Relaxed structures: R-3m TlBiS2(10-14) on Fd-3m Ge(110)

2 cells of TlBiS2(10-14) on 3 of Ge(110), with [1-210] along [1-10]; the film is strained by −2.4% and −2.9% in the plane and +1.0% along its normal. The learned potential PET-MAD placed the film on the substrate, for up to three pairs of terminations. DFT then relaxed up to 6 Å on each side of the interface, with the rest of the substrate held and the rest of the film rigid, and the same atoms of each slab alone.

The interface (16 Bi, 66 Ge, 6 H, 32 S and 16 Tl atoms), relaxed in r2SCAN+rVV10:
136
Lattice="4.0008 0 0 0 16.974 0 0 0 60.48" pbc="T T F"
H 0.011 1.942 7.26
H 2.002 5.136 7.256
H 0.011 7.6 7.26
H 2.002 10.793 7.256
H 0.011 13.258 7.26
H 2.002 16.451 7.256
Ge 0.004 2.852 8.502
Ge 2.004 4.229 8.502
Ge 0.004 8.509 8.502
Ge 2.004 9.887 8.502
Ge 0.004 14.168 8.502
Ge 2.004 15.545 8.502
Ge 2.004 0.001 10.473
Ge 0.004 1.418 10.473
Ge 2.004 5.659 10.473
Ge 0.004 7.076 10.473
Ge 2.004 11.317 10.473
Ge 0.004 12.734 10.473
Ge 0.002 2.829 12.476
Ge 2.003 4.246 12.475
Ge 0.002 8.487 12.476
Ge 2.003 9.904 12.475
Ge 0.002 14.145 12.476
Ge 2.003 15.562 12.475
Ge 2 0 14.476
Ge 0 1.415 14.476
Ge 2 5.658 14.476
Ge 0 7.072 14.476
Ge 2 11.316 14.476
Ge 0 12.73 14.476
Ge 0 2.829 16.476
Ge 2 4.244 16.476
Ge 0 8.487 16.476
Ge 2 9.902 16.476
Ge 0 14.145 16.476
Ge 2 15.559 16.476
Ge 2 0 18.477
Ge 0 1.415 18.477
Ge 2 5.658 18.477
Ge 0 7.072 18.477
Ge 2 11.316 18.477
Ge 0 12.73 18.477
Ge 0 2.829 20.477
Ge 2 4.244 20.477
Ge 0 8.487 20.477
Ge 2 9.902 20.477
Ge 0 14.145 20.477
Ge 2 15.559 20.477
Ge 2 0 22.478
Ge 0 1.415 22.478
Ge 2 5.658 22.478
Ge 0 7.072 22.478
Ge 2 11.316 22.478
Ge 0 12.73 22.478
Ge 0.002 2.818 24.505
Ge 1.999 4.238 24.495
Ge 3.998 8.467 24.498
Ge 1.998 9.887 24.474
Ge 3.988 14.178 24.456
Ge 1.996 15.586 24.48
Ge 1.939 11.384 26.404
Ge 3.97 12.78 26.447
Ge 2.072 0.024 26.484
Ge 3.945 7.013 26.482
Ge 0.073 1.439 26.556
Ge 1.961 5.598 26.55
Ge 3.672 8.661 28.301
Ge 1.696 10.067 28.43
Ge 2.202 15.4 28.366
Ge 0.123 2.849 28.572
Ge 2.103 4.278 28.608
Ge 0.163 13.978 28.562
S 2.48 16.509 30.324
S 3.377 7.821 30.438
Bi 0.507 1.437 31.002
Tl 1.301 5.574 31.145
Bi 1.37 9.785 31.326
Tl 1.184 13.881 31.483
S 3.302 11.593 31.777
S 2.57 3.099 31.878
Tl 3.086 6.803 34.009
Tl 3.027 15.515 34.015
S 1.127 9.176 34.237
S 1.008 0.659 34.452
Bi 2.929 2.629 34.6
Bi 3.143 11.172 34.602
S 1.017 4.626 34.8
S 1.109 13.124 34.756
S 3.047 2.623 37.383
S 3.047 11.11 37.383
Tl 1.047 0.316 37.554
Bi 1.046 4.559 37.553
Tl 1.047 8.803 37.554
Bi 1.046 13.046 37.553
S 3.047 6.492 37.72
S 3.047 14.979 37.72
S 1.047 4.489 40.399
S 1.047 12.976 40.399
Tl 3.047 2.183 40.57
Bi 3.047 6.425 40.569
Tl 3.047 10.67 40.57
Bi 3.047 14.912 40.569
S 1.046 8.359 40.736
S 1.046 16.846 40.736
S 3.047 6.356 43.415
S 3.047 14.843 43.415
Tl 1.047 4.049 43.586
Bi 1.046 8.292 43.585
Tl 1.047 12.536 43.586
Bi 1.046 16.779 43.585
S 3.047 1.738 43.752
S 3.047 10.225 43.752
S 1.047 8.222 46.431
S 1.047 16.709 46.431
Bi 3.047 1.671 46.601
Tl 3.047 5.916 46.602
Bi 3.047 10.158 46.601
Tl 3.047 14.403 46.602
S 1.046 3.605 46.768
S 1.046 12.092 46.768
S 3.052 1.511 49.509
S 3.052 9.998 49.509
Tl 1.05 7.723 49.583
Tl 1.05 16.21 49.583
Bi 1.048 3.39 49.727
Bi 1.048 11.877 49.727
S 3.047 5.414 49.919
S 3.047 13.901 49.919
S 1.046 3.398 52.416
S 1.046 11.885 52.416
Bi 3.045 5.493 52.509
Bi 3.045 13.98 52.509
S 1.047 7.345 52.59
S 1.047 15.832 52.59
Tl 3.05 1.165 53.216
Tl 3.05 9.652 53.216

The strained slab of R-3m TlBiS2(10-14) alone (16 Bi, 32 S and 16 Tl atoms), relaxed in r2SCAN+rVV10:
64
Lattice="4.0008 0 0 0 16.974 0 0 0 35.84" pbc="T T F"
Tl 1.038 13.575 6.883
Tl 1.038 5.102 7.324
S 3.038 7.47 7.508
Bi 1.038 0.728 7.609
Bi 1.038 9.309 7.588
S 3.038 15.829 7.553
S 3.038 2.787 7.678
S 3.038 11.416 7.698
S 1.038 0.857 10.212
S 1.038 9.37 10.188
Bi 3.038 2.857 10.374
Bi 3.038 11.39 10.376
S 1.038 4.769 10.543
Tl 3.038 7.066 10.529
Tl 3.038 15.507 10.533
S 1.038 13.267 10.594
S 3.038 2.657 13.321
S 3.038 11.144 13.321
Tl 1.037 0.351 13.492
Bi 1.037 4.593 13.491
Tl 1.037 8.838 13.492
Bi 1.037 13.08 13.491
S 3.037 6.527 13.657
S 3.037 15.014 13.657
S 1.037 4.524 16.337
S 1.037 13.011 16.337
Tl 3.037 2.217 16.508
Bi 3.037 6.46 16.507
Tl 3.037 10.704 16.508
Bi 3.037 14.947 16.507
S 1.037 8.393 16.674
S 1.037 16.88 16.674
S 3.038 6.39 19.353
S 3.038 14.877 19.353
Tl 1.037 4.084 19.524
Bi 1.037 8.326 19.523
Tl 1.037 12.571 19.524
Bi 1.037 16.813 19.523
S 3.037 1.773 19.689
S 3.037 10.26 19.689
S 1.037 8.257 22.369
S 1.037 16.744 22.369
Bi 3.037 1.706 22.539
Tl 3.037 5.95 22.54
Bi 3.037 10.193 22.539
Tl 3.037 14.437 22.54
S 1.037 3.639 22.706
S 1.037 12.126 22.706
S 3.042 1.545 25.446
S 3.042 10.032 25.446
Tl 1.04 7.757 25.52
Tl 1.04 16.244 25.52
Bi 1.038 3.425 25.665
Bi 1.038 11.912 25.665
S 3.037 5.448 25.857
S 3.037 13.935 25.857
S 1.036 3.432 28.354
Bi 3.035 5.527 28.447
S 1.036 11.919 28.354
Bi 3.035 14.014 28.447
S 1.037 7.38 28.528
S 1.037 15.866 28.528
Tl 3.04 1.199 29.154
Tl 3.04 9.686 29.154
